Relaxed structures from a DFT study of Sb on Mo's site in free-standing monolayer 2H-MoTe2

They can include metastable forms and reference structures, such as a clean host or a free molecule. Learned potentials proposed many of the starting structures, and made any amorphous part.

A slab (Mo35SbTe72, charge -1, net moment 2 μB), relaxed in r2SCAN+rVV10:
108
Lattice="21.2375 0 0 -10.6187 18.3922 0 0 0 20" pbc="T T F"
Te -6.985 14.242 8.149
Te 3.541 2.045 8.227
Te 7.089 2.04 8.214
Te 10.625 2.047 8.207
Te 14.161 2.04 8.214
Te 17.71 2.045 8.228
Te 0.005 2.27 8.183
Te 5.314 5.123 8.215
Te 8.856 5.112 8.207
Te 12.395 5.112 8.207
Te 15.936 5.122 8.216
Te -1.785 5.204 8.172
Te 1.797 5.203 8.172
Te -3.538 8.206 8.194
Te 0.006 8.207 8.216
Te 3.549 8.206 8.194
Te 7.088 8.179 8.204
Te 10.625 8.181 8.211
Te 14.162 8.179 8.204
Te -5.284 11.228 8.202
Te -1.755 11.247 8.195
Te 1.767 11.247 8.196
Te 5.296 11.228 8.203
Te 8.849 11.248 8.211
Te 12.401 11.248 8.21
Te 6.998 14.241 8.15
Te -3.501 14.292 8.21
Te 0.006 14.3 8.2
Te 3.514 14.292 8.21
Te -8.638 17.247 8.158
Te 8.651 17.248 8.161
Te -5.219 17.339 8.176
Te 5.232 17.339 8.176
Te -1.74 17.365 8.194
Te 1.753 17.365 8.195
Te 10.624 14.344 8.259
Mo 5.322 3.074 10
Mo 8.86 3.069 10
Mo 12.391 3.069 10
Mo 15.929 3.074 10.001
Mo -1.813 3.231 10
Mo 1.826 3.23 10
Mo 7.092 6.142 10
Mo 10.625 6.133 10
Mo 14.158 6.142 10
Mo -3.531 6.192 10
Mo 0.006 6.159 10
Mo 3.543 6.191 10
Mo -5.302 9.197 10
Mo -1.775 9.224 10
Mo 1.787 9.224 10
Mo 5.314 9.197 10
Mo 8.848 9.203 10
Mo 12.402 9.203 10
Mo -3.514 12.248 10
Mo 3.526 12.248 10
Mo -7.036 12.253 10
Mo 0.006 12.261 10
Mo 7.048 12.253 10
Mo 10.626 12.254 10
Mo -8.666 15.201 10
Mo 8.679 15.202 10.001
Mo -5.277 15.3 10
Mo -1.741 15.329 10
Mo 1.753 15.329 10
Mo 5.29 15.3 10.001
Sb -10.609 18.384 9.999
Mo -6.905 18.364 10
Mo -3.49 18.366 10
Mo 0.006 18.389 10
Mo 3.503 18.366 10.001
Mo 6.917 18.364 10.001
Te 10.625 14.344 11.742
Te 3.54 2.045 11.772
Te 7.089 2.04 11.786
Te 10.625 2.047 11.793
Te 14.161 2.04 11.787
Te 17.71 2.046 11.773
Te 0.006 2.27 11.817
Te 5.314 5.122 11.784
Te 8.856 5.112 11.793
Te 12.395 5.112 11.793
Te 15.936 5.123 11.785
Te -1.784 5.204 11.829
Te 1.797 5.203 11.828
Te -3.538 8.206 11.806
Te 0.006 8.206 11.784
Te 3.549 8.206 11.806
Te 7.087 8.178 11.796
Te 10.625 8.181 11.789
Te 14.162 8.179 11.796
Te -5.284 11.228 11.798
Te -1.756 11.247 11.805
Te 1.767 11.247 11.805
Te 5.296 11.227 11.798
Te 8.849 11.247 11.79
Te 12.401 11.247 11.79
Te -3.502 14.292 11.79
Te 0.006 14.3 11.801
Te 3.514 14.292 11.791
Te -8.638 17.247 11.842
Te 8.652 17.248 11.841
Te -5.219 17.339 11.824
Te 5.232 17.339 11.826
Te -1.741 17.365 11.806
Te 1.753 17.365 11.806
Te -6.985 14.242 11.851
Te 6.998 14.241 11.851

A slab (Mo35SbTe72, charge -1), relaxed in r2SCAN+rVV10:
108
Lattice="21.2375 0 0 -10.6187 18.3922 0 0 0 20" pbc="T T F"
Te 3.547 2.048 8.22
Te 7.089 2.038 8.216
Te 10.62 2.044 8.206
Te 14.15 2.038 8.216
Te 17.696 2.046 8.225
Te -0.001 2.282 8.223
Te 5.309 5.121 8.216
Te 8.85 5.11 8.206
Te 12.388 5.11 8.206
Te 15.929 5.12 8.216
Te -1.796 5.209 8.168
Te 1.796 5.205 8.17
Te -3.543 8.206 8.192
Te 0.001 8.201 8.219
Te 3.544 8.204 8.192
Te 7.08 8.175 8.206
Te 10.619 8.174 8.206
Te 14.159 8.175 8.206
Te -5.284 11.222 8.192
Te -1.761 11.245 8.196
Te 1.761 11.245 8.196
Te 5.285 11.221 8.192
Te 8.84 11.236 8.216
Te 12.399 11.235 8.216
Te -7.006 14.233 8.168
Te 7.008 14.235 8.17
Te -3.517 14.293 8.219
Te 0 14.296 8.196
Te 3.517 14.293 8.219
Te 10.62 14.301 8.224
Te -8.642 17.25 8.222
Te -5.214 17.345 8.17
Te 5.212 17.344 8.169
Te 8.647 17.254 8.227
Te -1.742 17.359 8.192
Te 1.741 17.359 8.192
Sb 0.01 0.005 10
Mo 5.315 3.069 10
Mo 8.858 3.068 10
Mo 12.381 3.067 10
Mo 15.924 3.069 10
Mo -1.842 3.241 10
Mo 1.848 3.234 10
Mo 0 6.149 10
Mo 7.085 6.138 10
Mo 10.619 6.131 10
Mo 14.153 6.138 10
Mo -3.535 6.195 10
Mo 3.536 6.193 10
Mo -5.302 9.201 10
Mo -1.781 9.22 10
Mo 1.782 9.22 10
Mo 5.303 9.2 10
Mo 8.847 9.189 10
Mo 12.392 9.189 10
Mo -7.022 12.233 10
Mo -3.525 12.24 10
Mo 3.525 12.239 10
Mo 7.023 12.234 10
Mo 0 12.262 10
Mo 10.62 12.256 10
Mo -8.735 15.176 10
Mo 8.738 15.177 10
Mo -5.294 15.318 10
Mo -1.743 15.326 10
Mo 1.743 15.326 10
Mo 5.294 15.318 10
Mo -6.894 18.376 10
Mo -3.488 18.359 10
Mo 0 18.385 10
Mo 3.487 18.357 10
Mo 6.894 18.37 10
Te 3.547 2.048 11.779
Te 7.089 2.038 11.784
Te 10.619 2.044 11.794
Te 14.15 2.038 11.784
Te 17.696 2.046 11.776
Te -0.001 2.283 11.777
Te 5.31 5.121 11.784
Te 8.85 5.11 11.793
Te 12.388 5.11 11.794
Te 15.929 5.121 11.784
Te -1.796 5.209 11.832
Te 1.796 5.204 11.83
Te -3.543 8.206 11.808
Te 0.001 8.201 11.781
Te 3.544 8.204 11.807
Te 7.08 8.175 11.794
Te 10.619 8.174 11.794
Te 14.159 8.175 11.794
Te -5.284 11.221 11.808
Te -1.761 11.245 11.804
Te 1.761 11.245 11.804
Te 5.285 11.221 11.808
Te 8.84 11.236 11.784
Te 12.399 11.235 11.784
Te -7.006 14.233 11.831
Te 7.008 14.234 11.831
Te -3.517 14.293 11.781
Te 0 14.296 11.804
Te 3.517 14.292 11.781
Te 10.62 14.301 11.776
Te -8.642 17.25 11.778
Te -5.214 17.345 11.83
Te 5.212 17.344 11.831
Te 8.647 17.254 11.774
Te -1.742 17.359 11.807
Te 1.741 17.359 11.808

A slab (Mo35SbTe72, charge -1), relaxed in HSE06:
108
Lattice="21.0747 0 0 -10.5374 18.2512 0 0 0 20" pbc="T T F"
Te 3.524 2.035 8.227
Te 7.036 2.02 8.225
Te 10.538 2.027 8.212
Te 14.039 2.02 8.225
Te 17.552 2.035 8.228
Te 0.001 2.264 8.245
Te 5.268 5.083 8.225
Te 8.782 5.07 8.213
Te 12.293 5.07 8.213
Te 15.808 5.084 8.225
Te -1.783 5.165 8.175
Te 1.784 5.163 8.175
Te -3.515 8.145 8.198
Te 0.001 8.133 8.229
Te 3.517 8.143 8.198
Te 7.025 8.111 8.212
Te 10.538 8.11 8.213
Te 14.051 8.112 8.213
Te -5.243 11.136 8.198
Te 5.244 11.135 8.198
Te 8.77 11.147 8.226
Te 12.307 11.147 8.225
Te -1.747 11.16 8.202
Te 1.748 11.159 8.202
Te -6.958 14.126 8.176
Te 6.96 14.126 8.176
Te -3.495 14.187 8.229
Te 0 14.186 8.202
Te 3.496 14.186 8.229
Te 10.538 14.178 8.226
Te -8.576 17.118 8.243
Te 8.58 17.121 8.245
Te -5.175 17.214 8.175
Te -1.728 17.225 8.198
Te 1.727 17.224 8.198
Te 5.175 17.214 8.175
Sb 0.006 -0.002 10.004
Mo 5.275 3.045 10
Mo 8.791 3.043 9.999
Mo 12.284 3.043 9.999
Mo 15.801 3.046 10
Mo -1.843 3.215 10.001
Mo 1.847 3.212 10.001
Mo 0.001 6.093 10
Mo 7.032 6.091 9.999
Mo 10.538 6.083 9.999
Mo 14.044 6.091 9.999
Mo -3.505 6.152 9.999
Mo 3.506 6.15 9.999
Mo -5.261 9.131 9.999
Mo 5.263 9.13 9.999
Mo 8.778 9.115 9.999
Mo 12.298 9.116 10
Mo -1.768 9.15 9.999
Mo 1.77 9.15 9.999
Mo -6.963 12.141 10
Mo -3.498 12.146 9.999
Mo 3.499 12.145 9.999
Mo 6.965 12.141 10
Mo 0.001 12.168 9.998
Mo 10.538 12.159 10.001
Mo -8.68 15.045 10.001
Mo 8.683 15.046 10.001
Mo -5.262 15.206 10
Mo -1.729 15.209 9.999
Mo 1.73 15.209 9.999
Mo 5.263 15.206 10
Mo -6.833 18.243 10.001
Mo -3.459 18.212 9.999
Mo 0 18.243 9.999
Mo 3.459 18.211 9.999
Mo 6.834 18.242 10.001
Te 3.525 2.035 11.775
Te 7.036 2.02 11.774
Te 10.537 2.027 11.786
Te 14.038 2.02 11.774
Te 17.551 2.035 11.774
Te 0 2.268 11.761
Te 5.268 5.083 11.774
Te 8.782 5.07 11.785
Te 12.293 5.07 11.785
Te 15.808 5.085 11.774
Te -1.783 5.167 11.825
Te 1.785 5.165 11.825
Te -3.515 8.145 11.8
Te 0.001 8.133 11.769
Te 3.517 8.144 11.8
Te 7.025 8.111 11.786
Te 10.538 8.11 11.786
Te 14.051 8.112 11.786
Te -5.242 11.136 11.8
Te 5.243 11.135 11.8
Te 8.769 11.146 11.774
Te 12.307 11.146 11.775
Te -1.747 11.16 11.795
Te 1.748 11.159 11.795
Te -6.956 14.125 11.825
Te 6.959 14.125 11.825
Te -3.494 14.186 11.769
Te 0 14.186 11.795
Te 3.495 14.185 11.769
Te 10.539 14.178 11.776
Te -8.573 17.117 11.762
Te 8.577 17.119 11.759
Te -5.173 17.214 11.825
Te -1.727 17.224 11.8
Te 1.727 17.224 11.8
Te 5.173 17.213 11.825

A slab (Mo35SbTe72, charge -1), relaxed in HSE06:
108
Lattice="21.0747 0 0 -10.5374 18.2512 0 0 0 20" pbc="T T F"
Te 0.102 2.41 8.019
Te 8.503 16.96 8.022
Te 10.532 2.024 8.239
Te 14.033 2.023 8.214
Te 17.554 2.034 8.163
Te 5.279 5.08 8.247
Te 8.785 5.066 8.242
Te 12.292 5.07 8.235
Te 15.802 5.087 8.214
Te -1.775 5.171 8.163
Te 1.813 5.227 8.172
Te -3.519 8.143 8.225
Te 7.027 8.11 8.243
Te 10.543 8.109 8.242
Te 14.05 8.118 8.239
Te -0.004 8.162 8.226
Te 3.522 8.16 8.215
Te 5.232 11.121 8.215
Te 8.777 11.138 8.248
Te -5.254 11.154 8.241
Te -1.763 11.172 8.236
Te 1.737 11.165 8.231
Te 6.918 14.069 8.172
Te -0.019 14.192 8.236
Te 3.467 14.173 8.226
Te -1.749 17.225 8.241
Te 1.726 17.228 8.225
Te 5.173 17.203 8.162
Te 3.54 1.997 8.269
Te 7.035 2.012 8.263
Te 12.312 11.151 8.262
Te -6.991 14.182 8.262
Te -3.517 14.198 8.281
Te 10.578 14.184 8.268
Te -5.24 17.215 8.262
Te -8.845 17.272 8.605
Sb 20.437 0.373 9.8
Mo -1.78 3.164 9.928
Mo 6.907 18.212 9.928
Mo 8.795 3.044 10.032
Mo 12.297 3.037 10.014
Mo 15.811 3.039 9.975
Mo 5.277 3.053 10.031
Mo 1.847 3.243 9.968
Mo -3.51 6.11 9.999
Mo 0.003 6.121 9.987
Mo 7.035 6.088 10.027
Mo 10.542 6.081 10.026
Mo 14.056 6.083 10.015
Mo 3.526 6.17 10.015
Mo -5.264 9.127 10.028
Mo -1.763 9.148 10.019
Mo 1.764 9.147 10.018
Mo 5.257 9.133 10.025
Mo 8.782 9.113 10.027
Mo 12.299 9.112 10.033
Mo 6.957 12.113 10.016
Mo -6.976 12.15 10.045
Mo -3.504 12.15 10.043
Mo -0.007 12.172 10.029
Mo 3.498 12.15 10.018
Mo 10.533 12.154 10.031
Mo 8.654 15.027 9.968
Mo -1.736 15.211 10.043
Mo 1.734 15.204 10.019
Mo 5.238 15.189 9.988
Mo -3.474 18.217 10.045
Mo 0.001 18.246 10.028
Mo 3.492 18.236 9.999
Mo -8.708 15.094 10.106
Mo -5.265 15.208 10.079
Mo -6.89 18.242 10.106
Te 17.597 2.008 11.717
Te 0.109 2.241 11.743
Te 8.655 17.039 11.74
Te 7.032 2.026 11.811
Te 10.549 2.028 11.812
Te 14.07 2.023 11.779
Te 3.506 2.067 11.801
Te -1.753 5.096 11.783
Te 5.27 5.091 11.803
Te 8.787 5.071 11.816
Te 12.304 5.063 11.803
Te 15.82 5.054 11.779
Te 1.782 5.185 11.808
Te -3.509 8.112 11.806
Te -0.004 8.13 11.79
Te 7.024 8.112 11.811
Te 10.539 8.105 11.816
Te 14.056 8.101 11.812
Te 3.514 8.15 11.826
Te -5.25 11.133 11.838
Te 5.236 11.133 11.826
Te 8.763 11.141 11.803
Te 12.3 11.147 11.812
Te -1.749 11.152 11.826
Te 1.747 11.159 11.814
Te 6.938 14.116 11.809
Te -3.491 14.183 11.83
Te 0.005 14.19 11.826
Te 3.495 14.19 11.79
Te 10.5 14.178 11.802
Te -1.729 17.231 11.837
Te 1.758 17.234 11.806
Te 5.248 17.222 11.783
Te -6.976 14.144 11.894
Te -5.2 17.22 11.894
Te -8.595 17.128 11.981

A slab (Mo35SbTe72, charge -1, net moment 2 μB), relaxed in HSE06:
108
Lattice="21.0747 0 0 -10.5374 18.2512 0 0 0 20" pbc="T T F"
Te 3.506 2.026 8.244
Te 7.029 2.019 8.223
Te 10.538 2.026 8.216
Te 14.046 2.018 8.223
Te 17.569 2.026 8.245
Te 0 2.258 8.201
Te 5.265 5.082 8.225
Te 8.781 5.067 8.217
Te 12.294 5.067 8.217
Te 15.81 5.082 8.226
Te -1.777 5.176 8.17
Te 1.777 5.175 8.17
Te -3.517 8.144 8.205
Te 0 8.145 8.228
Te 3.518 8.143 8.205
Te 7.027 8.11 8.212
Te 10.537 8.112 8.222
Te 14.048 8.11 8.212
Te -5.249 11.137 8.212
Te 5.249 11.137 8.212
Te -1.747 11.158 8.205
Te 1.747 11.158 8.205
Te 8.772 11.152 8.218
Te 12.303 11.152 8.218
Te -6.934 14.125 8.153
Te 6.934 14.125 8.154
Te -3.479 14.176 8.219
Te 0 14.186 8.21
Te 3.479 14.176 8.22
Te -8.574 17.106 8.163
Te 8.574 17.107 8.166
Te -5.176 17.195 8.175
Te -1.731 17.226 8.205
Te 1.731 17.226 8.205
Te 5.175 17.195 8.176
Te 10.537 14.22 8.267
Mo 5.28 3.05 10.001
Mo 8.786 3.038 10.002
Mo 12.289 3.038 10.003
Mo 15.795 3.05 10.002
Mo -1.803 3.235 10.001
Mo 1.803 3.234 10
Mo -3.507 6.144 10.003
Mo 0 6.113 10.002
Mo 3.507 6.144 10.002
Mo 7.03 6.092 10.002
Mo 10.537 6.08 10.003
Mo 14.045 6.092 10.003
Mo 5.27 9.123 10.003
Mo 8.772 9.125 10.002
Mo 12.303 9.126 10.002
Mo 15.805 9.124 10.003
Mo -1.769 9.153 10.004
Mo 1.769 9.153 10.004
Mo 3.492 12.15 10.003
Mo 10.538 12.145 10
Mo -6.987 12.154 10.001
Mo -3.492 12.15 10.003
Mo 0 12.164 10.004
Mo 6.987 12.154 10.002
Mo -8.6 15.072 9.998
Mo 8.601 15.072 9.999
Mo -5.241 15.175 10.001
Mo -1.733 15.207 10.003
Mo 1.733 15.206 10.003
Mo 5.241 15.175 10.002
Mo -6.842 18.197 9.999
Mo -3.468 18.218 10.002
Mo 0 18.244 10.003
Mo 3.468 18.218 10.002
Mo 6.841 18.196 10
Sb 10.541 18.229 9.994
Te 10.537 14.222 11.73
Te 3.505 2.024 11.756
Te 7.028 2.018 11.781
Te 10.537 2.027 11.789
Te 14.046 2.018 11.781
Te 17.57 2.024 11.756
Te 0 2.256 11.797
Te 5.265 5.08 11.779
Te 8.781 5.067 11.788
Te 12.294 5.067 11.788
Te 15.81 5.081 11.779
Te -1.776 5.174 11.834
Te 1.777 5.173 11.833
Te -3.518 8.143 11.802
Te 0 8.144 11.779
Te 3.518 8.143 11.802
Te 7.027 8.11 11.793
Te 10.537 8.112 11.783
Te 14.048 8.111 11.793
Te -5.25 11.138 11.793
Te 5.25 11.138 11.793
Te -1.748 11.159 11.802
Te 1.748 11.159 11.802
Te 8.773 11.153 11.784
Te 12.302 11.153 11.784
Te -6.937 14.127 11.847
Te 6.937 14.126 11.847
Te -3.481 14.177 11.786
Te 0 14.186 11.797
Te 3.481 14.177 11.786
Te -8.575 17.107 11.831
Te 8.576 17.108 11.829
Te -5.178 17.196 11.825
Te -1.732 17.227 11.801
Te 1.732 17.227 11.801
Te 5.178 17.195 11.827

A slab (Mo35SbTe72, charge -1), relaxed in HSE06:
108
Lattice="21.0747 0 0 -10.5374 18.2512 0 0 0 20" pbc="T T F"
Te 3.512 2.029 8.241
Te 7.032 2.016 8.222
Te 10.535 2.028 8.211
Te 14.037 2.018 8.224
Te 17.555 2.03 8.242
Te -0.009 2.261 8.243
Te 5.264 5.081 8.222
Te 8.779 5.069 8.215
Te 12.291 5.07 8.213
Te 15.806 5.084 8.224
Te -1.783 5.184 8.162
Te 1.776 5.175 8.159
Te -3.518 8.146 8.198
Te 0.001 8.141 8.226
Te 3.518 8.14 8.202
Te 7.025 8.11 8.208
Te 10.536 8.113 8.215
Te 14.048 8.112 8.21
Te -5.242 11.132 8.2
Te 5.245 11.133 8.202
Te -1.745 11.157 8.201
Te 1.748 11.157 8.199
Te 8.769 11.151 8.223
Te 12.306 11.151 8.222
Te -6.934 14.118 8.161
Te 6.942 14.123 8.159
Te -3.48 14.176 8.223
Te 0.002 14.182 8.201
Te 3.486 14.179 8.227
Te 10.535 14.194 8.243
Te -8.568 17.112 8.218
Te 8.575 17.127 8.245
Te -5.159 17.195 8.161
Te -1.726 17.223 8.2
Te 1.723 17.223 8.199
Te 5.156 17.201 8.163
Mo 5.282 3.049 9.999
Mo 8.787 3.038 9.999
Mo 12.281 3.042 9.999
Mo 15.79 3.05 10
Mo 1.821 3.248 9.999
Mo -1.827 3.252 10
Mo 0 6.104 9.999
Mo 3.5 6.14 9.999
Mo 7.026 6.094 9.999
Mo 10.536 6.083 9.999
Mo 14.043 6.093 9.999
Mo -3.506 6.152 9.999
Mo -5.265 9.126 9.999
Mo 5.268 9.124 9.999
Mo 8.772 9.118 9.999
Mo 12.299 9.121 9.999
Mo -1.769 9.151 9.999
Mo 1.769 9.152 9.999
Mo -6.965 12.142 9.999
Mo -3.492 12.142 9.999
Mo 3.495 12.142 9.999
Mo 6.968 12.148 10
Mo 0.003 12.164 9.999
Mo 10.537 12.15 10
Mo -8.626 15.041 10
Mo 8.631 15.048 10
Mo -5.238 15.19 9.999
Mo -1.725 15.203 9.999
Mo 1.727 15.206 9.999
Mo 5.249 15.197 10
Sb -10.492 18.227 10
Mo -6.805 18.202 9.999
Mo -3.462 18.21 9.999
Mo 0 18.246 9.999
Mo 3.456 18.21 10
Mo 6.807 18.205 10
Te 3.513 2.03 11.757
Te 7.033 2.016 11.776
Te 10.535 2.028 11.787
Te 14.036 2.019 11.775
Te 17.555 2.031 11.758
Te -0.009 2.261 11.757
Te 5.265 5.081 11.776
Te 8.779 5.069 11.783
Te 12.291 5.07 11.785
Te 15.806 5.085 11.775
Te -1.783 5.185 11.837
Te 1.776 5.176 11.84
Te -3.518 8.146 11.8
Te 0.001 8.141 11.771
Te 3.517 8.141 11.796
Te 7.025 8.11 11.79
Te 10.536 8.113 11.783
Te 14.048 8.112 11.787
Te -5.242 11.132 11.798
Te 5.245 11.132 11.797
Te 8.769 11.15 11.777
Te -1.745 11.157 11.797
Te 1.748 11.157 11.798
Te 12.307 11.151 11.777
Te -6.933 14.118 11.838
Te 6.941 14.123 11.841
Te -3.48 14.175 11.775
Te 0.002 14.182 11.797
Te 3.486 14.178 11.772
Te 10.535 14.193 11.757
Te -8.567 17.112 11.782
Te 8.575 17.127 11.756
Te -5.158 17.195 11.837
Te -1.726 17.223 11.798
Te 1.722 17.223 11.8
Te 5.155 17.2 11.837

A slab (Mo35SbTe72, charge -2, net moment 1 μB), relaxed in r2SCAN+rVV10:
108
Lattice="21.2375 0 0 -10.6187 18.3922 0 0 0 20" pbc="T T F"
Te -0.048 2.322 8.079
Te -8.632 17.189 8.076
Te 3.513 2.029 8.221
Te 7.074 2.039 8.208
Te 10.618 2.042 8.208
Te 14.163 2.032 8.217
Te 5.303 5.107 8.209
Te 8.848 5.108 8.207
Te 12.392 5.107 8.21
Te 15.935 5.113 8.214
Te -1.787 5.228 8.167
Te 1.773 5.17 8.198
Te -3.54 8.205 8.197
Te 0.005 8.217 8.2
Te 3.539 8.19 8.198
Te 7.077 8.175 8.209
Te 10.619 8.178 8.211
Te 14.161 8.175 8.208
Te -5.283 11.223 8.196
Te -1.758 11.246 8.199
Te 1.767 11.246 8.199
Te 5.291 11.226 8.2
Te 8.841 11.248 8.217
Te 12.395 11.243 8.212
Te -6.986 14.23 8.164
Te -3.5 14.288 8.199
Te 0.004 14.299 8.199
Te 3.519 14.293 8.215
Te 7.014 14.259 8.173
Te -5.257 17.344 8.197
Te 5.238 17.338 8.174
Te 8.741 17.309 8.241
Te -1.757 17.362 8.197
Te 1.749 17.36 8.199
Te 17.724 2.026 8.256
Te 10.616 14.337 8.256
Sb 0.379 0.217 10
Mo 5.302 3.061 9.997
Mo 8.847 3.064 9.998
Mo 12.385 3.061 10
Mo 15.923 3.073 10.003
Mo 1.784 3.162 9.999
Mo -1.798 3.271 10.002
Mo 7.077 6.13 9.998
Mo 10.618 6.13 9.999
Mo 14.161 6.136 10
Mo -3.541 6.191 10.001
Mo -0.008 6.192 10
Mo 3.544 6.168 9.998
Mo -5.3 9.201 9.999
Mo -1.769 9.22 9.999
Mo 1.776 9.217 10
Mo 5.3 9.195 10
Mo 8.843 9.195 10
Mo 12.395 9.196 10
Mo -7.028 12.23 9.999
Mo 3.525 12.244 10.002
Mo 7.032 12.242 10.003
Mo -3.518 12.25 9.998
Mo 0.004 12.264 10
Mo 10.622 12.253 10.002
Mo -8.684 15.2 10
Mo 8.714 15.235 10.006
Mo -5.262 15.289 9.998
Mo -1.749 15.321 9.998
Mo 1.748 15.323 10.001
Mo 5.282 15.311 10.005
Mo 6.932 18.324 10.006
Mo -6.99 18.356 9.998
Mo -3.506 18.377 9.997
Mo -0.006 18.384 9.999
Mo 3.499 18.36 10.003
Te 3.514 2.029 11.775
Te 7.074 2.039 11.786
Te 10.616 2.042 11.789
Te 14.16 2.034 11.787
Te 17.724 2.029 11.752
Te 5.303 5.106 11.786
Te 8.847 5.107 11.789
Te 12.391 5.107 11.789
Te 15.935 5.116 11.789
Te -1.786 5.23 11.836
Te 1.774 5.169 11.8
Te -3.54 8.207 11.803
Te 0.005 8.218 11.799
Te 3.538 8.188 11.8
Te 7.077 8.172 11.79
Te 10.619 8.177 11.789
Te 14.161 8.176 11.791
Te -5.282 11.224 11.801
Te -1.759 11.247 11.799
Te 1.765 11.245 11.801
Te 5.289 11.224 11.804
Te 8.842 11.246 11.787
Te 12.398 11.242 11.788
Te -6.983 14.23 11.834
Te -3.5 14.288 11.797
Te 0.001 14.299 11.801
Te 3.516 14.292 11.79
Te 7.013 14.256 11.837
Te 10.62 14.336 11.75
Te -5.256 17.344 11.798
Te 5.234 17.338 11.836
Te 8.742 17.309 11.771
Te -1.759 17.362 11.799
Te 1.746 17.361 11.803
Te -0.045 2.323 11.923
Te -8.629 17.19 11.924

A slab (Mo35SbTe72, charge -2, net moment 1 μB), relaxed in r2SCAN+rVV10:
108
Lattice="21.2375 0 0 -10.6187 18.3922 0 0 0 20" pbc="T T F"
Te -0.037 2.33 8.068
Te -6.967 14.226 8.145
Te -8.646 17.202 8.105
Te 3.518 2.033 8.217
Te 7.076 2.039 8.212
Te 10.619 2.044 8.209
Te 14.164 2.035 8.215
Te 17.72 2.041 8.237
Te 5.305 5.109 8.212
Te 8.85 5.111 8.204
Te 12.391 5.111 8.206
Te 15.932 5.121 8.209
Te -1.787 5.219 8.17
Te 1.776 5.17 8.2
Te -3.538 8.205 8.193
Te 0.005 8.216 8.198
Te 3.538 8.191 8.193
Te 7.079 8.176 8.207
Te 10.619 8.184 8.21
Te 14.159 8.181 8.205
Te -5.28 11.224 8.197
Te -1.757 11.245 8.194
Te 1.764 11.244 8.194
Te 5.287 11.223 8.198
Te 8.843 11.254 8.209
Te 12.395 11.255 8.211
Te 6.994 14.247 8.152
Te -3.496 14.289 8.199
Te 0.003 14.299 8.196
Te 3.511 14.292 8.207
Te -5.255 17.344 8.202
Te 5.243 17.339 8.173
Te 8.722 17.297 8.219
Te -1.754 17.363 8.193
Te 1.75 17.362 8.193
Te 10.612 14.37 8.277
Sb 0.302 0.223 10.003
Mo 5.301 3.061 9.999
Mo 8.848 3.07 9.998
Mo 12.387 3.066 9.997
Mo 15.928 3.08 9.997
Mo 1.791 3.161 9.999
Mo -1.804 3.251 9.998
Mo 7.083 6.131 9.997
Mo 10.618 6.133 9.997
Mo 14.157 6.141 9.997
Mo -3.543 6.192 9.997
Mo -0.008 6.19 9.997
Mo 3.545 6.174 9.998
Mo -5.299 9.2 9.996
Mo -1.769 9.221 9.996
Mo 1.776 9.218 9.997
Mo 5.298 9.192 9.997
Mo 8.843 9.204 9.997
Mo 12.396 9.205 9.997
Mo -7.025 12.24 9.997
Mo 3.52 12.246 9.996
Mo 7.033 12.245 9.997
Mo -3.513 12.25 9.997
Mo 0.003 12.261 9.997
Mo 10.618 12.261 9.997
Mo -8.633 15.199 9.999
Mo 8.655 15.245 9.998
Mo -5.262 15.281 9.998
Mo -1.746 15.325 9.997
Mo 1.747 15.325 9.997
Mo 5.28 15.297 9.997
Mo -6.985 18.372 10
Mo -3.498 18.375 9.998
Mo -0.004 18.383 9.997
Mo 3.498 18.359 9.997
Mo 6.929 18.359 9.998
Te 10.612 14.369 11.719
Te 3.518 2.034 11.781
Te 7.077 2.04 11.785
Te 10.619 2.044 11.786
Te 14.164 2.035 11.78
Te 17.719 2.041 11.759
Te 5.306 5.11 11.784
Te 8.85 5.111 11.791
Te 12.391 5.111 11.787
Te 15.932 5.121 11.785
Te -1.787 5.22 11.825
Te 1.776 5.172 11.796
Te -3.538 8.205 11.8
Te 0.005 8.217 11.796
Te 3.538 8.192 11.801
Te 7.079 8.176 11.787
Te 10.619 8.184 11.784
Te 14.159 8.181 11.789
Te -5.279 11.223 11.797
Te -1.756 11.245 11.799
Te 1.764 11.245 11.799
Te 5.287 11.224 11.795
Te 8.842 11.254 11.785
Te 12.395 11.254 11.783
Te 6.993 14.247 11.842
Te -3.495 14.288 11.796
Te 0.003 14.298 11.797
Te 3.511 14.292 11.786
Te -5.254 17.343 11.795
Te 5.243 17.338 11.821
Te 8.722 17.296 11.776
Te -1.753 17.363 11.802
Te 1.75 17.361 11.801
Te -0.038 2.332 11.932
Te -6.967 14.225 11.851
Te -8.645 17.201 11.896
